Relaxed structures: MgCd2Hg2Se5

In MgCd2Hg2Se5, every Mg atom was replaced by Be, Sn or Pb. Each began in the structure of MgCd2Hg2Se5, and the atoms and the lattice relaxed within its symmetry.

MgCd2Hg2Se5 (I-4m2), relaxed in LDA (VASP):
{"group": "I-4m2", "cell": {"a": 4.271, "c": 29.899}, "sites": [["Cd", "4e", 0, 0, 0.403], ["Hg", "4e", 0, 0, 0.1986], ["Mg", "2a", 0, 0, 0], ["Se", "2c", 0, 0.5, 0.25], ["Se", "4f", 0, 0.5, 0.0467], ["Se", "4f", 0, 0.5, 0.6472]]}

MgCd2Hg2Se5 (I-4m2), relaxed in r2SCAN+SOC (our DFT code):
{"group": "I-4m2", "cell": {"a": 4.327, "c": 30.402}, "sites": [["Cd", "4e", 0, 0, 0.4028], ["Hg", "4e", 0, 0, 0.1989], ["Mg", "2a", 0, 0, 0], ["Se", "2c", 0, 0.5, 0.25], ["Se", "4f", 0, 0.5, 0.0464], ["Se", "4f", 0, 0.5, 0.6477]]}

BeCd2Hg2Se5 (I-4m2), relaxed in PBEsol (our DFT code):
{"group": "I-4m2", "cell": {"a": 4.126, "c": 30.364}, "sites": [["Be", "2a", 0, 0, 0], ["Cd", "4e", 0, 0, 0.4108], ["Hg", "4e", 0, 0, 0.196], ["Se", "2c", 0, 0.5, 0.25], ["Se", "4f", 0, 0.5, 0.0358], ["Se", "4f", 0, 0.5, 0.642]]}

BeCd2Hg2Se5 (I-4m2), relaxed in LDA (VASP):
{"group": "I-4m2", "cell": {"a": 4.094, "c": 30.109}, "sites": [["Be", "2a", 0, 0, 0], ["Cd", "4e", 0, 0, 0.411], ["Hg", "4e", 0, 0, 0.1959], ["Se", "2c", 0, 0.5, 0.25], ["Se", "4f", 0, 0.5, 0.0357], ["Se", "4f", 0, 0.5, 0.6418]]}

BeCd2Hg2Se5 (I-4m2), relaxed in r2SCAN+SOC (our DFT code):
{"group": "I-4m2", "cell": {"a": 4.149, "c": 30.632}, "sites": [["Be", "2a", 0, 0, 0], ["Cd", "4e", 0, 0, 0.4104], ["Hg", "4e", 0, 0, 0.1963], ["Se", "2c", 0, 0.5, 0.25], ["Se", "4f", 0, 0.5, 0.0361], ["Se", "4f", 0, 0.5, 0.6425]]}

SnCd2Hg2Se5 (I-4m2), unstable to distortion according to a learned potential, relaxed in PBEsol (our DFT code):
{"group": "I-4m2", "cell": {"a": 4.369, "c": 31.516}, "sites": [["Cd", "4e", 0, 0, 0.3931], ["Hg", "4e", 0, 0, 0.202], ["Se", "2c", 0, 0.5, 0.25], ["Se", "4f", 0, 0.5, 0.0593], ["Se", "4f", 0, 0.5, 0.6538], ["Sn", "2a", 0, 0, 0]]}

SnCd2Hg2Se5 (I-4m2), unstable to distortion according to a learned potential, relaxed in LDA (VASP):
{"group": "I-4m2", "cell": {"a": 4.327, "c": 31.314}, "sites": [["Cd", "4e", 0, 0, 0.3931], ["Hg", "4e", 0, 0, 0.2019], ["Se", "2c", 0, 0.5, 0.25], ["Se", "4f", 0, 0.5, 0.0595], ["Se", "4f", 0, 0.5, 0.6537], ["Sn", "2a", 0, 0, 0]]}

SnCd2Hg2Se5 (I-4m2), unstable to distortion according to a learned potential, relaxed in r2SCAN+SOC (our DFT code):
{"group": "I-4m2", "cell": {"a": 4.395, "c": 31.789}, "sites": [["Cd", "4e", 0, 0, 0.3927], ["Hg", "4e", 0, 0, 0.2023], ["Se", "2c", 0, 0.5, 0.25], ["Se", "4f", 0, 0.5, 0.0596], ["Se", "4f", 0, 0.5, 0.6544], ["Sn", "2a", 0, 0, 0]]}

PbCd2Hg2Se5 (I-4m2), unstable to distortion according to a learned potential, relaxed in PBEsol (our DFT code):
{"group": "I-4m2", "cell": {"a": 4.385, "c": 31.57}, "sites": [["Cd", "4e", 0, 0, 0.3921], ["Hg", "4e", 0, 0, 0.2023], ["Pb", "2a", 0, 0, 0], ["Se", "2c", 0, 0.5, 0.25], ["Se", "4f", 0, 0.5, 0.0611], ["Se", "4f", 0, 0.5, 0.6546]]}

PbCd2Hg2Se5 (I-4m2), unstable to distortion according to a learned potential, relaxed in LDA (VASP):
{"group": "I-4m2", "cell": {"a": 4.343, "c": 31.362}, "sites": [["Cd", "4e", 0, 0, 0.3921], ["Hg", "4e", 0, 0, 0.2023], ["Pb", "2a", 0, 0, 0], ["Se", "2c", 0, 0.5, 0.25], ["Se", "4f", 0, 0.5, 0.0612], ["Se", "4f", 0, 0.5, 0.6544]]}

PbCd2Hg2Se5 (I-4m2), unstable to distortion according to a learned potential, relaxed in r2SCAN+SOC (our DFT code):
{"group": "I-4m2", "cell": {"a": 4.412, "c": 31.82}, "sites": [["Cd", "4e", 0, 0, 0.3917], ["Hg", "4e", 0, 0, 0.2026], ["Pb", "2a", 0, 0, 0], ["Se", "2c", 0, 0.5, 0.25], ["Se", "4f", 0, 0.5, 0.0612], ["Se", "4f", 0, 0.5, 0.6551]]}
